Crystal record: Nb2Rh2In (I4/mmm)

This crystal was derived from Ta2Rh2In (I4/mmm; itself a constructed crystal) by replacing Ta by Nb.

Method
Structure relaxed by r2SCAN in our DFT code. Relaxed separately: the hybrid HSE06 (our DFT code), PBEsol (VASP) and the machine-learned potential MACE-MPA-0.

Computing times, on virtual CPUs of a shared AMD EPYC server
Method | k-points | One run
r2SCAN (our DFT code) | 12×12×12 | 62 s on 1 CPU
r2SCAN (VASP) | 12×12×12 | not given
PBEsol (VASP) | 12×12×12 | not given
r2SCAN+D3(BJ)-ATM (our DFT code) | 12×12×12 | 36 s on 1 CPU
mBEEF (VASP) | 12×12×12 | not given
HSE06 (our DFT code) | 10×10×10 | 35 s on 8 CPUs
HSE12s (our DFT code) | 10×10×10 | 39 s on 8 CPUs
MACE-MPA-0 | n/a | under 1 s on 1 CPU
PBEsol+DMFT (w2dynamics) | 12×12×12 | not given
One run is the wall time to compute the 5-atom cell from scratch, at fixed geometry with those k-points, plus any analysis of its bands, orbitals and charges, which differs between methods. DMFT's k-points and times are for primitive cells, which can have fewer atoms, and one run covers its bands and all the iterations of its loop.

HSE06 tends to make a metal's bands too wide and its moments too large, so a GGA is often nearer to measurement. The density of states is a broadened average over interpolated bands, and can be 20% or more from the value at the Fermi level itself.

Structure
data_Nb2Rh2In
_symmetry_space_group_name_H-M 'I4/mmm'
_symmetry_Int_Tables_number 139
_cell_length_a 3.229
_cell_length_b 3.229
_cell_length_c 16.15
_cell_angle_alpha 90
_cell_angle_beta 90
_cell_angle_gamma 90
loop_
_atom_site_label
_atom_site_fract_x
_atom_site_fract_y
_atom_site_fract_z
Rh1 0 0 0.3916
In1 0 0 0
Nb1 0 0 0.1958

Properties
Property | Method and value
Formation energy (eV/atom) | r2SCAN gives −0.408, HSE06 gives −0.522, PBEsol gives −0.350, MACE-MPA-0 gives −0.369
Volume per atom (Å³) | r2SCAN gives 16.83, HSE06 gives 16.83, PBEsol gives 16.52, MACE-MPA-0 gives 16.86
Bulk modulus (GPa) | MACE-MPA-0 gives 119
Density of states at E_F (states/eV per atom) | r2SCAN gives 0.94, HSE06 gives 0.44, PBEsol gives 0.94

It has no band gap in r2SCAN, and the states at the Fermi level are mainly Rh d and Nb d. It has none in HSE06 or HSE12s either. Dynamical mean-field theory (PBEsol+DMFT in w2dynamics; U = 3 eV and J = 0.48 eV on Nb d; U = 4.5 eV and J = 0.67 eV on Rh d) describes the paramagnet at 600 K. Such results depend on U and J. The paramagnet is a Fermi liquid. It has a mass enhancement of 1.1 and no large unscreened d moment.

Stability
At 0 K, MACE-MPA-0 finds no imaginary vibration in a supercell of 80 atoms.